Relaxed surfaces of IrLa3O6 (R-3)

Miller indices refer to the conventional cell with roughly a = 9.8 Å, c = 11.7 Å. A slab's termination, or an adsorbate's site, needn't be the most stable one. Unless it was free, the lattice is the bulk crystal's, which may come from another functional.

A (0001) slab (12 Ir, 36 La and 72 O atoms), relaxed in r2SCAN:
120
Lattice="10.2146 0 0 0 17.6923 0 0 0 25.9348" pbc="T T F"
O 1.005 15.731 8.188
Ir 0.146 17.39 8.173
O 8.46 0.349 8.68
O 0.994 1.501 8.688
O 9.041 4.529 8.723
O 1.806 5.574 8.738
O 4.528 16.489 8.732
O 9.552 7.603 8.768
O 3.998 13.275 8.805
O 6.936 14.462 8.766
O 5.876 6.983 8.969
O 3.059 9.092 8.968
O 6.354 10.477 8.966
La 6.059 0.382 9.353
La 2.4 3.49 9.403
La 1.898 13.785 9.436
La 6.873 5.011 9.484
La 0.836 9.207 9.536
La 7.544 12.329 9.548
La 3.606 6.965 9.572
La 7.463 8.514 9.587
La 4.231 11.006 9.61
La 9.265 2.368 9.654
Ir 10.198 5.902 9.685
Ir 5.142 14.757 9.708
La 8.652 15.701 9.705
La 2.559 17.331 9.678
O 3.995 1.544 9.975
O 4.432 4.572 10.029
O 6.855 2.611 10.062
O 1.777 11.512 10.121
O 9.646 13.544 10.145
O 9.063 10.453 10.156
O 0.569 4.131 10.69
O 8.426 6.261 10.737
O 3.296 15.176 10.701
O 6.415 16.188 10.659
O 1.192 7.213 10.757
O 5.702 13.076 10.808
Ir 5.082 2.914 11.072
Ir 0.024 11.831 11.155
O 3.909 7.429 11.926
O 6.927 8.525 11.932
O 1.858 17.377 11.944
O 5.765 1.135 12.036
O 9.543 1.759 11.953
O 3.186 3.213 12.004
O 6.289 4.407 12.022
O 4.505 10.605 11.955
O 9.008 16.262 11.954
O 0.683 10.016 12.083
O 8.34 12.141 12.102
O 1.263 13.296 12.095
La 0.809 3.545 12.906
La 7.738 6.356 12.927
La 2.691 15.188 12.934
La 6.709 16.64 12.9
Ir 0 0 12.967
La 3.506 1.052 13.035
La 7.523 2.504 13
La 4.248 5.28 12.952
La 1.623 7.789 12.953
Ir 5.107 8.846 12.967
La 8.591 9.903 12.982
La 2.476 11.336 13.007
La 5.966 12.412 12.983
La 9.406 14.147 13.029
O 8.952 4.397 13.839
O 1.875 5.551 13.833
O 9.531 7.676 13.852
O 3.926 13.286 13.913
O 7.029 14.48 13.931
O 4.45 16.557 13.899
O 8.356 0.315 13.991
O 1.206 1.43 13.98
O 5.709 7.087 13.979
O 3.288 9.168 14.002
O 6.306 10.263 14.009
O 0.672 15.934 13.982
Ir 10.191 5.861 14.78
Ir 5.132 14.778 14.863
O 4.513 4.617 15.127
O 6.918 2.516 15.234
O 9.022 10.479 15.178
O 1.788 11.431 15.198
O 9.645 13.561 15.245
O 3.8 1.505 15.276
O 0.569 4.148 15.79
O 8.438 6.18 15.814
O 1.151 7.24 15.779
O 5.782 13.12 15.906
O 3.359 15.082 15.872
O 6.219 16.148 15.959
La 1.563 1.991 16.23
Ir 5.072 2.935 16.227
La 7.656 0.361 16.257
La 5.983 6.686 16.325
La 2.752 9.179 16.348
Ir 0.017 11.79 16.25
La 0.949 15.324 16.281
La 2.671 5.363 16.387
La 9.379 8.486 16.399
La 6.609 10.728 16.363
La 8.316 3.907 16.499
La 3.341 12.681 16.451
La 7.815 14.202 16.532
La 4.156 17.311 16.582
O 3.861 7.215 16.969
O 7.156 8.601 16.967
O 4.339 10.709 16.965
O 6.217 4.417 17.13
O 5.686 1.204 17.203
O 3.279 3.23 17.169
O 0.662 10.089 17.167
O 8.409 12.119 17.197
O 1.174 13.163 17.212
O 9.22 16.191 17.247
O 1.755 17.343 17.255
O 9.21 1.961 17.746
Ir 10.068 0.302 17.762
